Relaxed crystal structures

MnNiBi (P4/nmm), relaxed in r2SCAN+rVV10:
{"group": "P4/nmm", "origin": 2, "cell": {"a": 4.212, "c": 6.124}, "sites": [["Bi", "2c", 0.25, 0.25, 0.2838], ["Ni", "2a", 0.75, 0.25, 0], ["Mn", "2c", 0.25, 0.25, 0.7645]]}

Ni3Be2Bi (P4/nmm), relaxed in r2SCAN+rVV10:
{"group": "P4/nmm", "origin": 2, "cell": {"a": 3.58, "c": 12.051}, "sites": [["Ni", "2a", 0.75, 0.25, 0], ["Ni", "4f", 0.75, 0.25, 0.2188], ["Be", "2c", 0.25, 0.25, 0.1096], ["Be", "2c", 0.25, 0.25, 0.8887], ["Bi", "2c", 0.25, 0.25, 0.3819]]}

Ni2BeBi (P4/nmm), relaxed in r2SCAN+rVV10:
{"group": "P4/nmm", "origin": 2, "cell": {"a": 3.552, "c": 9.46}, "sites": [["Ni", "4f", 0.75, 0.25, 0.1408], ["Be", "2c", 0.25, 0.25, 0.9974], ["Bi", "2c", 0.25, 0.25, 0.3493]]}

Ni4Be2BiTe (P4/nmm), relaxed in r2SCAN+rVV10:
{"group": "P4/nmm", "origin": 2, "cell": {"a": 3.591, "c": 18.321}, "sites": [["Ni", "4f", 0.75, 0.25, 0.072], ["Ni", "4f", 0.75, 0.25, 0.428], ["Be", "2c", 0.25, 0.25, 0.9985], ["Be", "2c", 0.25, 0.25, 0.4986], ["Bi", "2c", 0.25, 0.25, 0.1783], ["Te", "2c", 0.25, 0.25, 0.6684]]}

Mn3Ni4Be2Bi (P4/nmm), relaxed in r2SCAN+rVV10:
{"group": "P4/nmm", "origin": 2, "cell": {"a": 3.641, "c": 19.601}, "sites": [["Mn", "2a", 0.75, 0.25, 0], ["Mn", "4f", 0.75, 0.25, 0.3134], ["Be", "4f", 0.75, 0.25, 0.1565], ["Ni", "2c", 0.25, 0.25, 0.0898], ["Ni", "2c", 0.25, 0.25, 0.9099], ["Ni", "2c", 0.25, 0.25, 0.2244], ["Ni", "2c", 0.25, 0.25, 0.7758], ["Bi", "2c", 0.25, 0.25, 0.428]]}

MnNi4Be2Bi (P4/nmm), relaxed in r2SCAN+rVV10:
{"group": "P4/nmm", "origin": 2, "cell": {"a": 3.583, "c": 15.657}, "sites": [["Mn", "2c", 0.25, 0.25, -0.0002], ["Ni", "4f", 0.75, 0.25, 0.1146], ["Ni", "4f", 0.75, 0.25, 0.2841], ["Be", "2c", 0.25, 0.25, 0.1987], ["Be", "2c", 0.25, 0.25, 0.7996], ["Bi", "2c", 0.25, 0.25, 0.409]]}

Mn3Cu4Be2Bi (P4/nmm), relaxed in r2SCAN+rVV10:
{"group": "P4/nmm", "origin": 2, "cell": {"a": 3.735, "c": 19.713}, "sites": [["Mn", "2a", 0.75, 0.25, 0], ["Mn", "2c", 0.25, 0.25, 0.1052], ["Mn", "2c", 0.25, 0.25, 0.9003], ["Cu", "4f", 0.75, 0.25, 0.1956], ["Cu", "4f", 0.75, 0.25, 0.3301], ["Be", "2c", 0.25, 0.25, 0.2632], ["Be", "2c", 0.25, 0.25, 0.7381], ["Bi", "2c", 0.25, 0.25, 0.4317]]}

Ni5Be3BiTe (P4/nmm), relaxed in r2SCAN+rVV10:
{"group": "P4/nmm", "origin": 2, "cell": {"a": 3.603, "c": 20.862}, "sites": [["Ni", "2a", 0.75, 0.25, 0], ["Ni", "4f", 0.75, 0.25, 0.1257], ["Ni", "4f", 0.75, 0.25, 0.4369], ["Be", "2c", 0.25, 0.25, 0.0627], ["Be", "2c", 0.25, 0.25, 0.9364], ["Be", "2c", 0.25, 0.25, 0.4986], ["Te", "2c", 0.25, 0.25, 0.2103], ["Bi", "2c", 0.25, 0.25, 0.6562]]}

Ni5Be3Bi2 (P4/nmm), relaxed in r2SCAN+rVV10:
{"group": "P4/nmm", "origin": 2, "cell": {"a": 3.569, "c": 21.503}, "sites": [["Ni", "2a", 0.75, 0.25, 0], ["Ni", "4f", 0.75, 0.25, 0.123], ["Ni", "4f", 0.75, 0.25, 0.4384], ["Be", "2c", 0.25, 0.25, 0.0617], ["Be", "2c", 0.25, 0.25, 0.9375], ["Be", "2c", 0.25, 0.25, 0.4988], ["Bi", "2c", 0.25, 0.25, 0.2148], ["Bi", "2c", 0.25, 0.25, 0.6528]]}
